Relaxed point defects in Ca4Te3S (P-43m)

Each is one defect in a periodic cell, named by the atoms that it adds and removes. Nearby atoms may have rearranged, and its site needn't be the most stable one. Unless it was free, the lattice is the bulk crystal's, which may come from another functional.

Ca in place of one S atom (Ca25S5Te18, charge -1, atomic moments summing to 0.6 μB), relaxed in r2SCAN+rVV10:
48
Lattice="-6.8353 -6.8353 6.8353 -6.8353 6.8353 6.8353 -6.8353 0 -13.6706" pbc="T T T"
Te -10.258 -0.008 -10.154
Ca -8.355 1.592 -8.453
Ca -12.024 -1.633 -8.334
S -6.837 0.033 -6.807
Te -10.061 3.481 -6.838
Te -10.263 -3.49 -6.715
S -13.549 -0.072 -6.72
Ca -12.191 1.884 -5.351
Ca -12.142 -5.474 -5.328
Ca -8.501 -1.492 -5.252
Ca -5.278 1.638 -5.27
Ca -15.13 -1.641 -5.168
Ca -15.293 5.202 -5.199
Te -3.499 -0.062 -3.52
Te -10.374 0.164 -3.515
Te -13.494 -3.497 -3.417
Te -6.856 -3.288 -3.438
Te -16.941 -0.024 -3.384
Te -13.697 3.478 -3.237
Ca -18.86 -1.63 -1.603
Ca -12.052 -1.52 -1.612
Ca -8.499 1.646 -1.632
Ca -5.359 -1.494 -1.48
Ca -15.233 1.571 -1.48
Ca -12.044 5.324 -1.532
Te -10.252 -3.343 0.041
S -6.961 0.081 -0.003
Te -10.215 3.49 0.04
S -13.587 0.022 0.061
Ca -5.074 1.456 1.431
Ca -8.273 5.336 1.485
Ca -8.464 -1.481 1.647
Ca -12.072 1.69 1.613
Ca -15.16 -1.543 1.66
Te -6.809 3.247 3.275
Te -13.584 -3.388 3.496
Te -6.87 -3.302 3.452
Te -17.021 0.038 3.465
Te -10.232 0.159 3.458
Ca -8.583 4.991 5.085
Ca -8.407 -5.26 5.258
Ca -12.002 -1.487 5.259
Ca -15.233 1.709 5.25
Ca -8.273 1.47 5.409
Te -10.187 -3.312 6.835
S -13.623 0.107 6.759
Te -10.422 3.257 6.843
Ca -12.191 1.461 8.653

Ca in place of one S atom (Ca25S5Te18, charge -3, atomic moments summing to 0.2 μB), relaxed in r2SCAN+rVV10:
48
Lattice="-6.8353 -6.8353 6.8353 -6.8353 6.8353 6.8353 -6.8353 0 -13.6706" pbc="T T T"
Te -10.234 -0.018 -10.084
Ca -8.345 1.625 -8.442
Ca -12.025 -1.647 -8.314
Te -10.093 3.522 -6.878
S -6.841 0.054 -6.81
S -13.537 -0.083 -6.698
Te -10.235 -3.447 -6.645
Ca -12.189 -5.491 -5.38
Ca -12.232 1.937 -5.378
Ca -5.262 1.626 -5.263
Ca -15.143 -1.668 -5.196
Ca -8.451 -1.445 -5.184
Te -3.528 -0.096 -3.539
Te -10.399 0.22 -3.535
Te -13.474 -3.469 -3.412
Te -6.837 -3.298 -3.388
Te -16.868 -0.018 -3.381
Te -13.706 3.543 -3.235
Ca -12.038 -1.472 -1.609
Ca -8.476 1.623 -1.636
Ca -15.242 1.627 -1.476
Ca -12.015 5.356 -1.506
Ca -5.299 -1.481 -1.425
Te -10.252 -3.322 0.029
S -13.599 0.06 0.041
S -6.955 0.077 0.003
Te -10.178 3.495 0.041
Ca -5 1.381 1.413
Ca -8.228 5.353 1.547
Ca -1.666 -1.583 1.589
Ca -15.196 -1.49 1.629
Ca -12.074 1.706 1.601
Ca -8.449 -1.467 1.65
Te -6.788 3.152 3.275
Te -17.049 0.069 3.445
Te -10.273 0.132 3.421
Te -13.631 -3.367 3.45
Te -6.89 -3.301 3.478
Ca -8.606 4.915 5.057
Ca -12.025 -1.492 5.244
Ca -8.396 -5.367 5.255
Ca -15.238 1.67 5.273
Ca -8.29 1.384 5.384
Te -10.187 -3.33 6.787
S -13.617 0.087 6.756
Te -10.416 3.155 6.856
Ca -12.228 1.387 8.718
Ca -12.077 -1.553 12.01

Ca in place of one Te atom (Ca25S6Te17, charge +2), relaxed in r2SCAN+rVV10:
48
Lattice="-6.8353 -6.8353 6.8353 -6.8353 6.8353 6.8353 -6.8353 0 -13.6706" pbc="T T T"
Te -10.208 0.13 -10.233
Ca -8.277 1.56 -8.154
Te -10.18 -3.31 -6.929
Te -10.166 3.542 -6.916
S -6.746 -0.061 -6.698
S -13.794 -6.497 -6.542
Ca -15.164 -1.229 -5.262
Ca -11.969 1.681 -5.311
Ca -8.357 -1.648 -5.15
Ca -15.271 5.089 -5.178
Ca -11.784 -5.017 -5.054
Ca -5.171 1.563 -5.146
Ca -15.259 -4.851 -4.9
Te -10.424 -0.172 -3.475
Te -13.579 3.387 -3.397
Te -3.359 -0.054 -3.339
Te -17.097 0.007 -3.319
Te -6.833 3.325 -3.325
Ca -12.379 -1.771 -1.784
Ca -8.574 1.477 -1.661
Ca -5.263 -1.627 -1.569
Ca -15.184 1.585 -1.549
Ca -12.031 5.211 -1.515
Ca -18.974 -1.41 -1.413
Te -10.445 -3.44 -0.152
S -6.917 -0.029 -0.057
S -13.642 -0.09 -0.042
Te -10.223 3.354 0.043
Ca -8.558 -1.635 1.446
Ca -5.465 1.605 1.53
Ca -12.054 1.492 1.575
Ca -8.417 5.214 1.6
Ca -15.156 -1.606 1.659
Te -6.77 -3.286 3.288
Te -10.225 -0.08 3.437
Te -17.03 -0.056 3.473
Te -13.617 3.313 3.453
Te -6.7 3.549 3.486
Ca -8.391 -5.099 5.046
Ca -8.422 1.67 5.13
Ca -12.147 -1.552 5.243
Ca -5.269 -1.53 5.24
Ca -15.252 1.577 5.315
S -6.769 0.169 6.745
Te -10.241 3.382 6.836
Te -10.192 -3.318 6.911
S -13.669 -0.014 6.887
Ca -12.06 1.558 8.428

Ca in place of one Te atom (Ca25S6Te17, charge -2, atomic moments summing to 0.4 μB), relaxed in r2SCAN+rVV10:
48
Lattice="-6.8353 -6.8353 6.8353 -6.8353 6.8353 6.8353 -6.8353 0 -13.6706" pbc="T T T"
Ca -8.329 -1.554 -11.726
Te -10.326 0.154 -10.022
Ca -12.19 -1.727 -8.215
Ca -8.108 1.656 -8.104
Te -10.364 3.428 -6.904
Te -10.075 -3.427 -6.809
S -13.828 -6.6 -6.582
S -6.728 -0.116 -6.587
Ca -12.025 1.555 -5.232
Ca -8.321 -1.68 -5.069
Ca -11.989 -5.033 -5.017
Ca -15.266 -4.811 -4.78
Te -3.307 0.29 -3.425
Te -17.09 -0.209 -3.303
Te -10.406 -0.24 -3.346
Te -13.562 3.3 -3.299
Te -6.77 3.437 -3.175
Ca -12.529 -2.049 -1.779
Ca -12.117 5.534 -1.769
Ca -5.102 -1.361 -1.587
Ca -15.239 1.463 -1.577
Ca -8.59 1.569 -1.625
Te -10.23 -3.491 -0.28
S -13.575 -0.089 -0.111
S -6.95 -0.002 -0.064
Te -10.332 3.569 -0.115
Ca -15.026 -1.85 1.416
Ca -8.427 -1.763 1.411
Ca -12.045 1.571 1.429
Ca -12.119 -5.031 1.549
Ca -8.5 5.334 1.572
Ca -5.609 1.473 1.789
Te -6.589 -3.395 3.198
Te -16.823 -0.062 3.198
Te -10.191 -0.078 3.204
Te -13.368 3.403 3.508
Te -7.021 3.524 3.53
Ca -15.126 1.526 5.145
Ca -8.25 -4.93 5.23
Ca -8.694 1.61 5.303
Ca -11.915 -1.439 5.361
Ca -5.446 5.35 5.428
S -6.783 0.235 6.693
S -13.67 0.009 6.859
Te -10.508 -3.646 6.978
Te -10.18 3.702 6.963
Ca -8.56 -1.328 7.993
Ca -11.802 1.441 8.278

Ca in place of one Te atom (Ca25S6Te17, charge +1, atomic moments summing to 0.3 μB), relaxed in r2SCAN+rVV10:
48
Lattice="-6.8353 -6.8353 6.8353 -6.8353 6.8353 6.8353 -6.8353 0 -13.6706" pbc="T T T"
Te -10.283 0.089 -10.207
Ca -12.133 -1.629 -8.324
Ca -8.24 1.446 -8.172
Te -10.139 3.498 -6.975
Te -10.08 -3.38 -6.932
S -6.704 -0.104 -6.625
S -13.811 -6.555 -6.527
Ca -15.059 -1.372 -5.418
Ca -11.96 1.686 -5.325
Ca -11.959 -4.852 -5.056
Ca -8.345 -1.685 -5.119
Ca -5.151 1.564 -5.111
Ca -15.248 5.122 -5.125
Ca -15.285 -4.828 -4.84
Te -10.45 -0.206 -3.472
Te -17.017 -0.122 -3.405
Te -6.885 3.335 -3.36
Te -13.532 3.388 -3.381
Te -3.276 0.064 -3.258
Ca -12.461 -1.841 -1.832
Ca -8.61 1.484 -1.669
Ca -15.169 1.524 -1.624
Ca -12.003 5.297 -1.57
Ca -5.207 -1.561 -1.545
Ca -18.952 -1.376 -1.397
Te -10.461 -3.448 -0.168
S -13.631 -0.11 -0.059
S -6.965 -0.033 -0.068
Te -10.226 3.407 0.037
Ca -8.575 -1.66 1.445
Ca -12.064 1.506 1.544
Ca -15.207 -1.591 1.62
Ca -5.533 1.563 1.593
Ca -8.429 5.271 1.631
Te -6.733 -3.289 3.239
Te -10.24 -0.072 3.431
Te -17.049 0.06 3.375
Te -13.537 3.339 3.495
Te -6.719 3.594 3.5
Ca -8.445 1.715 5.128
Ca -8.294 -4.971 5.196
Ca -12.165 -1.581 5.242
Ca -15.247 1.589 5.285
S -6.757 0.244 6.695
S -13.674 -0.004 6.87
Te -10.233 3.412 6.875
Te -10.347 -3.386 6.958
Ca -12.016 1.515 8.434

Ca in place of one Te atom (Ca25S6Te17, charge -1, atomic moments summing to 0.7 μB), relaxed in r2SCAN+rVV10:
48
Lattice="-6.8353 -6.8353 6.8353 -6.8353 6.8353 6.8353 -6.8353 0 -13.6706" pbc="T T T"
Ca -8.352 -1.576 -11.797
Te -10.277 0.196 -10.078
Ca -12.113 -1.641 -8.306
Ca -12.257 5.346 -8.233
Ca -8.128 1.697 -8.118
Te -10.348 3.438 -6.883
Te -10.151 -3.407 -6.794
S -13.818 -6.568 -6.593
S -6.759 -0.103 -6.638
Ca -12.026 1.564 -5.234
Ca -8.345 -1.663 -5.092
Ca -11.927 -5.115 -4.984
Ca -15.236 -4.789 -4.824
Te -3.378 0.162 -3.481
Te -10.419 -0.232 -3.356
Te -13.586 3.324 -3.328
Te -17.087 -0.15 -3.243
Te -6.751 3.422 -3.188
Ca -12.495 -1.974 -1.726
Ca -12.092 5.443 -1.703
Ca -5.154 -1.435 -1.59
Ca -8.575 1.543 -1.64
Ca -15.232 1.528 -1.533
Te -10.25 -3.457 -0.237
S -13.597 -0.061 -0.077
S -6.935 -0.009 -0.058
Te -10.309 3.507 -0.095
Ca -8.431 -1.733 1.444
Ca -12.122 -5.067 1.542
Ca -15.032 -1.827 1.452
Ca -12.043 1.565 1.472
Ca -8.469 5.277 1.553
Ca -5.554 1.52 1.702
Te -10.184 -0.058 3.239
Te -6.632 -3.406 3.267
Te -16.824 -0.111 3.286
Te -13.444 3.385 3.49
Te -6.944 3.515 3.519
Ca -8.341 -5.087 5.119
Ca -15.151 1.544 5.2
Ca -11.934 -1.422 5.344
Ca -8.64 1.617 5.284
S -6.768 0.191 6.699
Te -10.4 -3.592 6.913
S -13.667 0.013 6.879
Te -10.191 3.66 6.944
Ca -8.639 -1.205 8.035
Ca -11.83 1.456 8.314
